Relaxed surfaces of GaVO4 (P3121)

Miller indices refer to the conventional cell with roughly a = 5.3 Å, c = 11.8 Å. A slab's termination, or an adsorbate's site, needn't be the most stable one. Unless it was free, the lattice is the bulk crystal's, which may come from another functional.

A (01-12) slab (18 Ga, 72 O and 18 V atoms), relaxed in r2SCAN+U with the first 44 atoms held:
108
Lattice="10.5166 0 0 0 14.7599 0 0 0 25.9462" pbc="T T F"
O 1.406 1.877 9.487
O 6.665 1.877 9.487
O 4.008 9.235 9.612
O 9.266 9.235 9.612
O 1.379 11.381 10.248
O 6.637 11.381 10.248
O 4.036 3.979 10.373
O 9.294 3.979 10.373
Ga 1.432 1.531 11.285
Ga 6.69 1.531 11.285
O 0.758 5.662 11.33
O 6.016 5.662 11.33
V 4.064 8.914 11.289
V 9.323 8.914 11.289
O 3.446 13.157 11.324
O 8.705 13.157 11.324
O 0.405 0.059 11.648
O 5.664 0.059 11.648
O 3.122 7.524 11.604
O 8.38 7.524 11.604
V 5.017 4.333 11.722
V 10.276 4.333 11.722
Ga 2.394 11.713 11.722
Ga 7.652 11.713 11.722
O 3.122 1.142 11.84
O 8.38 1.142 11.84
O 0.405 8.608 11.796
O 5.664 8.608 11.796
O 0.758 3.004 12.114
O 6.016 3.004 12.114
O 3.446 10.269 12.12
O 8.705 10.269 12.12
Ga 1.432 7.136 12.159
Ga 6.69 7.136 12.159
V 4.064 14.513 12.155
V 9.323 14.513 12.155
O 4.036 4.687 13.071
O 9.294 4.687 13.071
O 1.379 12.045 13.196
O 6.637 12.045 13.196
O 4.008 14.191 13.832
O 9.266 14.191 13.832
O 1.406 6.789 13.957
O 6.665 6.789 13.957
O 0.564 7.588 7.066
O 5.823 7.588 7.066
O 2.606 0.315 7.26
O 7.863 0.315 7.261
O 3.411 2.993 7.798
O 8.671 2.992 7.798
O 0.762 10.405 7.792
O 6.019 10.406 7.792
O 2.969 5.988 8.032
O 8.227 5.987 8.032
O 2.77 12.343 8.12
O 8.027 12.344 8.12
V 1.324 6.494 8.176
V 6.583 6.494 8.176
Ga 3.748 13.883 8.24
Ga 9.006 13.883 8.242
O 0.402 5.073 8.306
O 5.66 5.074 8.306
O 0.148 13.134 8.315
O 5.406 13.134 8.317
V 2.777 1.543 8.464
V 8.035 1.542 8.464
Ga 0.158 8.822 8.461
Ga 5.416 8.822 8.461
Ga 3.943 4.537 8.612
Ga 9.202 4.536 8.611
V 1.227 11.833 8.611
V 6.484 11.834 8.611
O 3.91 0.628 9.376
O 9.168 0.626 9.377
O 1.174 7.591 9.492
O 6.433 7.592 9.492
O 1.174 1.076 13.952
O 6.431 1.076 13.952
O 3.91 8.04 14.067
O 9.169 8.041 14.068
Ga 3.943 4.13 14.832
Ga 9.201 4.131 14.833
V 1.228 11.593 14.833
V 6.486 11.593 14.833
V 2.777 7.125 14.98
V 8.035 7.125 14.98
Ga 0.158 14.604 14.983
Ga 5.415 14.604 14.984
O 0.401 3.594 15.139
O 5.659 3.592 15.14
O 0.15 10.292 15.131
O 5.409 10.291 15.13
Ga 3.75 9.544 15.204
Ga 9.007 9.545 15.202
V 1.324 2.173 15.269
V 6.583 2.173 15.269
O 2.772 11.084 15.322
O 8.03 11.085 15.323
O 2.969 2.68 15.412
O 8.227 2.68 15.411
O 3.413 5.675 15.645
O 8.671 5.676 15.647
O 0.763 13.021 15.651
O 6.019 13.02 15.651
O 2.607 8.353 16.184
O 7.863 8.353 16.184
O 0.565 1.079 16.378
O 5.824 1.078 16.378

A (01-12) slab with NH3 added as an adsorbate (18 Ga, 3 H, 1 N, 72 O and 18 V atoms), relaxed in r2SCAN+U with the first 32 atoms held:
112
Lattice="10.5166 0 0 0 14.7599 0 0 0 25.9462" pbc="T T F"
O 0.564 7.588 7.067
O 5.823 7.588 7.067
O 2.606 0.315 7.261
O 7.863 0.315 7.262
O 3.411 2.993 7.799
O 8.671 2.992 7.799
O 0.762 10.405 7.793
O 6.019 10.406 7.793
O 2.969 5.988 8.033
O 8.227 5.987 8.033
O 2.77 12.343 8.121
O 8.027 12.344 8.121
V 1.324 6.494 8.177
V 6.583 6.494 8.177
Ga 3.748 13.883 8.241
Ga 9.006 13.883 8.243
O 0.402 5.073 8.307
O 5.66 5.074 8.307
O 0.148 13.134 8.317
O 5.406 13.134 8.318
V 2.777 1.543 8.465
V 8.035 1.542 8.465
Ga 0.158 8.822 8.462
Ga 5.416 8.822 8.462
Ga 3.943 4.537 8.613
Ga 9.202 4.536 8.613
V 1.227 11.833 8.612
V 6.484 11.834 8.612
O 3.91 0.628 9.377
O 9.168 0.626 9.378
O 1.174 7.591 9.493
O 6.433 7.592 9.493
O 1.422 1.776 9.488
O 6.688 1.801 9.496
O 9.236 9.126 9.537
O 4.004 9.159 9.559
O 1.165 11.472 10.272
O 6.458 11.529 10.284
O 3.797 4.317 10.436
O 8.96 4.303 10.408
Ga 1.219 1.557 11.318
Ga 6.512 1.577 11.312
V 3.965 8.936 11.282
V 9.201 8.946 11.267
O 3.204 13.223 11.334
O 3.034 7.549 11.591
O 8.278 7.565 11.633
O 0.161 0.102 11.739
O 5.508 0.086 11.689
O 0.486 5.793 11.663
Ga 2.2 11.754 11.741
V 9.964 4.45 11.786
O 0.291 8.779 11.802
O 5.558 8.761 11.849
Ga 7.373 11.738 11.844
O 8.38 13.262 11.798
O 2.929 1.212 11.905
O 0.429 3.072 11.913
V 4.729 4.42 11.869
O 5.732 5.797 11.873
O 5.741 3.06 11.997
O 3.256 10.306 12.032
O 8.511 10.331 11.997
O 8.155 1.261 12.085
V 3.884 14.588 12.139
Ga 1.316 7.307 12.209
Ga 6.594 7.32 12.349
V 9.127 14.669 12.418
O 8.947 4.59 13.145
O 3.67 4.446 13.214
O 6.175 11.766 13.237
O 1.103 11.981 13.207
O 3.881 14.241 13.822
O 1.253 1.455 14.027
O 1.541 7.214 14.047
O 9.332 14.545 14.141
O 6.908 7.342 14.173
O 4.069 8.281 14.162
O 9.41 8.478 14.17
O 6.154 1.273 14.606
V 6.465 11.67 14.914
V 1.379 11.858 14.877
Ga 3.993 4.323 15.03
Ga 9.205 4.368 14.953
Ga 0.314 0.17 15.077
O 0.484 3.951 15.137
V 2.894 7.413 15.07
V 8.322 7.536 15.118
O 2.974 11.319 15.089
O 8.131 11.373 15.107
Ga 5.122 14.66 15.106
O 5.735 4.004 15.313
Ga 3.904 9.755 15.343
V 1.357 2.521 15.374
Ga 9.223 9.931 15.367
O 8.333 2.961 15.644
O 5.567 10.394 15.636
O 0.314 10.733 15.606
O 6.039 13.16 15.626
O 1.21 13.427 15.588
V 6.628 2.567 15.725
O 3.004 2.915 15.736
O 3.449 5.928 15.708
O 8.944 6.035 15.654
O 2.733 8.635 16.297
O 8.214 8.711 16.392
O 0.622 1.414 16.478
H 3.706 1.28 16.638
N 3.996 0.298 16.685
H 3.155 14.481 16.704
O 6.217 2.054 17.189
H 4.519 0.185 17.549
